Relaxed structures: C2/c Cu6Sn5(001) on Im-3m Nb(110)

2 cells of Cu6Sn5(001) on 10 of Nb(110), with [110] along [001]; the film is strained by +0.6% and −3.7% in the plane and +1.8% along its normal. The learned potential PET-MAD placed the film on the substrate, for up to three pairs of terminations. DFT then relaxed up to 6 Å on each side of the interface, with the rest of the substrate held and the rest of the film rigid, and the same atoms of each slab alone.

The strained slab of C2/c Cu6Sn5(001) alone (36 Cu and 30 Sn atoms), relaxed in r2SCAN+rVV10:
66
Lattice="-3.8039 -5.3795 0 10.4606 -5.3795 0 0 0 26.88" pbc="T T F"
Sn -3.152 -4.574 6.654
Sn 3.979 -4.575 6.654
Cu -0.752 -3.475 6.691
Cu 6.378 -3.475 6.691
Cu -0.968 -5.79 7.449
Cu 6.164 -5.791 7.448
Sn 1.366 -6.853 7.727
Sn 8.498 -6.853 7.726
Cu 3.965 -6.98 7.763
Cu 0.637 -1.6 7.763
Cu 6.16 -8.147 8.194
Cu 2.832 -2.768 8.193
Sn 0.54 -4.039 8.824
Sn 7.672 -4.039 8.823
Cu 6.255 -10.461 9.205
Cu 2.927 -5.082 9.206
Sn -1.872 -6.16 9.937
Sn 5.26 -6.16 9.937
Cu 2.798 -7.342 10.221
Cu -0.531 -1.962 10.222
Sn 7.523 -8.504 10.445
Sn 4.194 -3.125 10.445
Cu -0.591 -4.238 11.257
Cu 6.541 -4.238 11.257
Sn 1.824 -5.251 11.636
Sn 8.956 -5.251 11.636
Cu -0.523 -6.579 12.185
Cu 6.609 -6.579 12.185
Sn 4.237 -7.719 12.626
Sn 0.908 -2.34 12.626
Cu 1.664 -7.742 12.664
Cu -1.665 -2.363 12.664
Cu 6.521 -8.906 13.113
Cu 3.192 -3.527 13.113
Sn -1.69 -4.806 13.746
Sn 5.442 -4.806 13.746
Cu 2.937 -5.85 14.058
Cu 10.069 -5.85 14.058
Sn 0.419 -6.924 14.826
Sn 7.551 -6.924 14.826
Cu 2.812 -8.088 15.131
Cu -0.516 -2.708 15.131
Sn 5.194 -9.278 15.412
Sn 1.866 -3.898 15.412
Cu -0.605 -4.939 16.22
Cu 6.527 -4.939 16.22
Sn 4.023 -5.976 16.486
Sn 0.694 -0.596 16.486
Cu 6.207 -7.264 17.117
Cu 2.879 -1.885 17.117
Cu 3.957 -8.451 17.529
Cu 0.629 -3.071 17.529
Sn -1.968 -3.033 17.604
Sn 5.164 -3.033 17.604
Cu 6.121 -9.599 17.991
Cu 2.792 -4.22 17.991
Sn 0.429 -5.594 18.79
Sn 7.562 -5.594 18.79
Cu 2.943 -6.499 18.927
Cu -0.385 -1.12 18.927
Sn 5.278 -7.694 19.827
Cu -0.554 -3.419 19.779
Cu 6.578 -3.419 19.779
Sn 1.949 -2.314 19.827
Sn -2.851 -4.586 20.238
Sn 4.281 -4.586 20.238

The interface (36 Cu, 50 Nb and 30 Sn atoms), relaxed in r2SCAN+rVV10:
116
Lattice="-3.8039 -5.3795 0 10.4606 -5.3795 0 0 0 38.4" pbc="T T F"
Nb 2.85 -8.073 6.819
Nb 5.703 -8.073 6.819
Nb -0.953 -5.383 6.819
Nb 1.899 -5.383 6.819
Nb 4.752 -5.383 6.819
Nb 7.605 -5.383 6.819
Nb -1.904 -2.694 6.819
Nb 0.949 -2.694 6.819
Nb 3.801 -2.694 6.819
Nb -0.003 -0.004 6.819
Nb 4.753 -9.416 9.044
Nb 0.949 -6.726 9.044
Nb 3.802 -6.726 9.044
Nb 6.655 -6.726 9.044
Nb -2.855 -4.036 9.044
Nb -0.002 -4.036 9.044
Nb 2.851 -4.036 9.044
Nb 5.704 -4.036 9.044
Nb -0.953 -1.346 9.044
Nb 1.9 -1.346 9.044
Nb 2.853 -8.069 11.391
Nb 5.706 -8.069 11.391
Nb -0.951 -5.38 11.391
Nb 1.902 -5.38 11.391
Nb 4.755 -5.38 11.391
Nb 7.608 -5.38 11.391
Nb -1.902 -2.69 11.391
Nb 0.951 -2.69 11.391
Nb 3.804 -2.69 11.391
Nb 0 0 11.391
Nb 4.747 -9.419 13.65
Nb 6.625 -6.758 13.645
Nb 0.96 -6.678 13.75
Nb 3.749 -6.703 13.718
Nb -2.807 -4.046 13.726
Nb 0.052 -4.027 13.724
Nb 2.867 -4.018 13.733
Nb 5.642 -4.009 13.687
Nb -0.907 -1.36 13.657
Nb 1.971 -1.302 13.695
Nb 7.557 -5.41 15.72
Nb 1.116 -2.599 15.911
Nb 5.688 -8.167 15.962
Nb 2.823 -8.105 15.985
Nb 8.596 -7.985 15.959
Nb 4.659 -5.395 16.048
Nb -0.013 -0.068 16.037
Nb 3.889 -2.584 16.113
Nb -0.894 -5.266 16.158
Nb 1.929 -5.332 16.288
Cu 6.662 -6.506 17.842
Cu 8.491 -4.564 18.021
Cu 1.589 -1.171 18.159
Sn 7.404 -9.174 18.254
Sn 4.209 -7.239 18.323
Sn -0.01 -3.384 18.335
Cu 2.759 -3.415 18.338
Sn 5.551 -4.069 18.434
Sn 0.433 -6.449 18.828
Cu 2.843 -5.478 19.544
Cu 10.22 -5.608 19.667
Sn 7.823 -6.492 20.045
Cu 2.716 -7.805 20.423
Cu 4.304 -3.516 20.648
Cu -0.499 -2.471 20.681
Cu 7.707 -9.036 20.916
Sn 5.044 -9.007 21.007
Cu -0.519 -4.951 21.086
Sn 1.78 -3.613 21.059
Cu 6.397 -4.741 21.416
Sn 4.089 -6.049 21.884
Sn 0.98 -0.698 21.966
Cu 6.5 -7.107 22.297
Cu 3.323 -1.755 22.319
Sn 1.818 -8.157 23.018
Sn -1.528 -2.825 23.09
Cu 6.499 -9.399 23.338
Cu 3.171 -4.019 23.338
Sn 0.71 -5.197 23.624
Sn 7.842 -5.197 23.624
Cu 3.084 -6.274 24.397
Cu -0.245 -0.895 24.397
Sn 5.499 -7.309 24.751
Sn 2.171 -1.93 24.751
Cu 3.134 -8.611 25.332
Cu -0.194 -3.231 25.332
Cu 5.321 -9.774 25.811
Sn -2.566 -4.371 25.773
Cu 1.993 -4.394 25.811
Sn 4.566 -4.371 25.773
Cu -0.283 -5.558 26.26
Cu 6.85 -5.558 26.26
Sn 1.938 -6.859 26.888
Sn 9.071 -6.859 26.888
Cu 6.603 -7.885 27.212
Cu 3.274 -2.505 27.212
Sn 4.1 -8.971 28.006
Sn 0.771 -3.591 28.006
Cu 6.44 -10.121 28.242
Cu 3.112 -4.742 28.242
Sn -1.644 -5.917 28.5
Sn 5.488 -5.917 28.5
Cu 3 -6.978 29.287
Cu -0.328 -1.599 29.287
Sn 7.591 -8.045 29.785
Sn 4.263 -2.666 29.785
Cu -0.589 -3.866 30.28
Cu 6.543 -3.866 30.28
Cu -2.881 -5.106 30.629
Cu 4.252 -5.106 30.629
Sn 1.698 -5.162 30.797
Sn 8.83 -5.162 30.797
Cu -0.704 -6.161 31.026
Cu 6.428 -6.161 31.026
Sn 4.349 -7.566 31.632
Sn 1.021 -2.187 31.632

The strained slab of C2/c Cu6Sn5(001) alone (36 Cu and 30 Sn atoms), relaxed in r2SCAN+rVV10:
66
Lattice="-3.8039 -5.3795 0 10.4606 -5.3795 0 0 0 28" pbc="T T F"
Sn 3.601 -7.302 7.036
Sn 6.39 -8.901 7.298
Cu 5.938 -6.264 7.467
Sn 5.189 -3.852 7.54
Sn 0.519 -2.254 7.499
Cu 2.96 -2.786 8.129
Cu 7.689 -4.327 8.302
Cu 3.207 -5.339 8.832
Cu -1.785 -5.878 8.875
Cu 10.027 -5.538 8.888
Sn 0.767 -6.313 8.998
Sn 7.709 -6.754 9.175
Cu 2.843 -7.792 9.749
Cu -0.563 -2.449 9.941
Cu 7.733 -9.165 10.056
Cu 4.403 -3.515 10.202
Sn 1.758 -3.549 10.307
Sn 5.135 -8.921 10.445
Cu 6.545 -4.782 10.668
Cu -0.55 -4.762 10.768
Sn 4.207 -6.008 11.234
Sn 0.851 -0.693 11.347
Cu 6.609 -7.081 11.68
Cu 3.288 -1.716 11.658
Sn 1.867 -8.133 12.379
Sn -1.517 -2.806 12.432
Cu 6.522 -9.358 12.704
Cu 3.194 -3.978 12.704
Sn 0.733 -5.156 12.99
Sn 7.865 -5.156 12.99
Cu 3.106 -6.233 13.763
Cu -0.222 -0.853 13.763
Sn 5.522 -7.268 14.117
Sn 2.194 -1.889 14.117
Cu 3.157 -8.57 14.698
Cu -0.171 -3.19 14.698
Sn -2.544 -4.33 15.139
Sn 4.589 -4.33 15.139
Cu 5.344 -9.733 15.177
Cu 2.015 -4.353 15.177
Cu -0.26 -5.517 15.626
Cu 6.872 -5.517 15.626
Sn 1.961 -6.818 16.254
Sn 9.093 -6.818 16.254
Cu 6.625 -7.844 16.578
Cu 3.297 -2.464 16.578
Sn 4.123 -8.93 17.371
Sn 0.794 -3.55 17.371
Cu 6.463 -10.08 17.608
Cu 3.135 -4.701 17.608
Sn -1.621 -5.876 17.866
Sn 5.511 -5.876 17.866
Cu 3.022 -6.937 18.652
Cu -0.306 -1.558 18.652
Sn 7.614 -8.004 19.15
Sn 4.285 -2.625 19.15
Cu -0.566 -3.825 19.646
Cu 6.566 -3.825 19.646
Cu -2.858 -5.065 19.994
Cu 4.274 -5.065 19.994
Sn 1.721 -5.121 20.162
Sn 8.853 -5.121 20.162
Cu -0.681 -6.12 20.391
Cu 6.451 -6.12 20.391
Sn 4.372 -7.525 20.998
Sn 1.043 -2.146 20.998

The interface (36 Cu, 50 Nb and 30 Sn atoms), relaxed in r2SCAN+rVV10:
116
Lattice="-3.8039 -5.3795 0 10.4606 -5.3795 0 0 0 38.4" pbc="T T F"
Nb 2.85 -8.073 6.845
Nb 5.703 -8.073 6.845
Nb -0.953 -5.383 6.845
Nb 1.899 -5.383 6.845
Nb 4.752 -5.383 6.845
Nb 7.605 -5.383 6.845
Nb -1.904 -2.694 6.845
Nb 0.949 -2.694 6.845
Nb 3.801 -2.694 6.845
Nb -0.003 -0.004 6.845
Nb 4.753 -9.416 9.071
Nb 0.949 -6.726 9.071
Nb 3.802 -6.726 9.071
Nb 6.655 -6.726 9.071
Nb -2.855 -4.036 9.071
Nb -0.002 -4.036 9.071
Nb 2.851 -4.036 9.071
Nb 5.704 -4.036 9.071
Nb -0.953 -1.346 9.071
Nb 1.9 -1.346 9.071
Nb 2.853 -8.069 11.418
Nb 5.706 -8.069 11.418
Nb -0.951 -5.38 11.418
Nb 1.902 -5.38 11.418
Nb 4.755 -5.38 11.418
Nb 7.608 -5.38 11.418
Nb -1.902 -2.69 11.418
Nb 0.951 -2.69 11.418
Nb 3.804 -2.69 11.418
Nb 0 0 11.418
Nb 4.767 -9.396 13.726
Nb 0.946 -6.715 13.747
Nb 3.787 -6.726 13.731
Nb 6.655 -6.744 13.717
Nb 0.033 -4.051 13.742
Nb -2.824 -4.035 13.72
Nb 2.848 -4.031 13.729
Nb 5.698 -4.021 13.702
Nb -0.925 -1.343 13.697
Nb 1.932 -1.348 13.735
Nb 7.583 -5.393 15.892
Nb 6.649 -10.72 15.978
Nb 4.75 -5.447 15.957
Nb -1.847 -2.646 15.961
Nb 2.887 -8.026 16.062
Nb -0.901 -5.46 16.088
Nb 1.867 -5.338 16.112
Nb 1.005 -2.676 16.091
Nb 3.814 -2.716 16.064
Nb 5.74 -8.082 16.183
Cu 8.466 -4.505 18.097
Cu 7.148 -6.728 18.182
Sn -2.508 -4.077 18.241
Sn 5.736 -4.074 18.243
Cu 0.813 -6.698 18.262
Cu 0.215 -4.254 18.255
Sn 3.493 -6.371 18.445
Sn -0.548 -1.476 18.41
Sn 2.447 -2.916 18.744
Sn 5.558 -8.254 19.794
Cu 1.859 -5.214 20.235
Cu 4.164 -4.313 20.294
Cu 9.043 -5.527 20.55
Sn -0.653 -5.686 20.562
Sn 6.46 -5.576 20.742
Cu -2.96 -4.479 20.653
Cu 0.781 -1.59 20.805
Cu 3.911 -6.674 21.118
Sn 1.63 -7.886 21.679
Sn -1.582 -2.604 21.749
Cu 4.044 -9.027 22.044
Cu 0.732 -3.73 22.057
Sn 3.07 -4.718 22.747
Sn 6.366 -10.144 22.897
Cu 0.607 -5.931 23.131
Cu 7.776 -5.936 23.091
Sn 5.277 -7.121 23.373
Sn 1.949 -1.742 23.373
Cu 7.651 -8.198 24.146
Cu 4.323 -2.819 24.146
Sn -0.394 -3.854 24.5
Sn 6.738 -3.854 24.5
Cu -2.759 -5.156 25.081
Cu 4.373 -5.156 25.081
Sn 2.001 -6.296 25.522
Sn 9.133 -6.296 25.522
Cu -0.572 -6.319 25.56
Cu 6.56 -6.319 25.56
Cu 4.285 -7.483 26.009
Cu 0.956 -2.103 26.009
Sn 6.535 -8.763 26.642
Sn 3.207 -3.383 26.642
Cu 0.696 -4.424 26.94
Cu 7.829 -4.424 26.94
Sn -1.795 -5.53 27.759
Sn 5.337 -5.53 27.759
Cu 0.55 -6.664 28.006
Cu 7.683 -6.663 28.006
Sn 2.934 -7.835 28.287
Sn -0.395 -2.456 28.287
Cu 7.617 -8.904 29.059
Cu 4.288 -3.524 29.059
Sn 5.148 -9.948 29.374
Sn 1.819 -4.569 29.374
Cu 4.002 -5.849 30.056
Cu 0.673 -0.47 30.056
Cu 1.688 -7.014 30.413
Cu 8.82 -7.014 30.413
Sn 6.214 -7.163 30.613
Sn 2.886 -1.783 30.613
Cu 3.803 -8.196 30.817
Cu 0.475 -2.816 30.817
Cu 0.471 -5.161 31.494
Cu 7.603 -5.161 31.494
Sn -1.846 -4.011 31.594
Sn 5.286 -4.011 31.594

The strained slab of C2/c Cu6Sn5(001) alone (36 Cu and 30 Sn atoms), relaxed in r2SCAN+rVV10:
66
Lattice="-3.8039 -5.3795 0 10.4606 -5.3795 0 0 0 26.88" pbc="T T F"
Sn -1.662 -4.105 6.602
Sn 5.469 -4.106 6.601
Sn 3.084 -6.298 7.082
Cu 0.648 -5.149 7.132
Cu 7.78 -5.148 7.133
Sn -0.246 -0.917 7.081
Cu 0.613 -7.47 7.928
Cu 7.744 -7.469 7.929
Sn 5.178 -8.414 8.029
Sn 1.849 -3.034 8.027
Cu -3.074 -4.356 8.924
Cu 4.058 -4.356 8.924
Sn -0.771 -5.575 9.311
Sn 6.361 -5.574 9.312
Cu 1.837 -5.513 9.351
Cu 8.969 -5.513 9.352
Cu 4.001 -6.714 9.764
Cu 0.672 -1.335 9.763
Sn 1.674 -7.994 10.345
Sn -1.654 -2.615 10.345
Cu 4.079 -9.035 10.688
Cu 0.75 -3.656 10.688
Sn 6.448 -10.081 11.477
Sn 3.119 -4.702 11.477
Cu 0.665 -5.913 11.752
Cu 7.798 -5.913 11.753
Sn 5.323 -7.095 12.028
Sn 1.995 -1.716 12.028
Cu 7.697 -8.172 12.801
Cu 4.369 -2.793 12.801
Sn -0.348 -3.828 13.155
Sn 6.784 -3.828 13.155
Cu -2.713 -5.129 13.736
Cu 4.419 -5.129 13.736
Cu -0.526 -6.292 14.215
Sn 2.047 -6.269 14.177
Cu 6.606 -6.292 14.215
Sn 9.179 -6.269 14.177
Cu 4.331 -7.456 14.664
Cu 1.002 -2.077 14.664
Sn 6.581 -8.736 15.297
Sn 3.253 -3.357 15.297
Cu 0.742 -4.397 15.595
Cu 7.875 -4.397 15.595
Sn -1.749 -5.504 16.414
Sn 5.383 -5.504 16.414
Cu 0.597 -6.637 16.661
Cu 7.729 -6.637 16.661
Sn 2.98 -7.809 16.942
Sn -0.349 -2.429 16.942
Cu 7.663 -8.878 17.714
Cu 4.334 -3.498 17.714
Sn 5.194 -9.922 18.029
Sn 1.865 -4.542 18.029
Cu 4.048 -5.823 18.711
Cu 0.719 -0.443 18.711
Cu 1.734 -6.987 19.068
Cu 8.866 -6.987 19.068
Sn 6.26 -7.137 19.268
Sn 2.932 -1.757 19.268
Cu 3.849 -8.169 19.472
Cu 0.521 -2.79 19.472
Cu 0.517 -5.135 20.149
Cu 7.649 -5.135 20.149
Sn -1.8 -3.984 20.249
Sn 5.332 -3.984 20.249
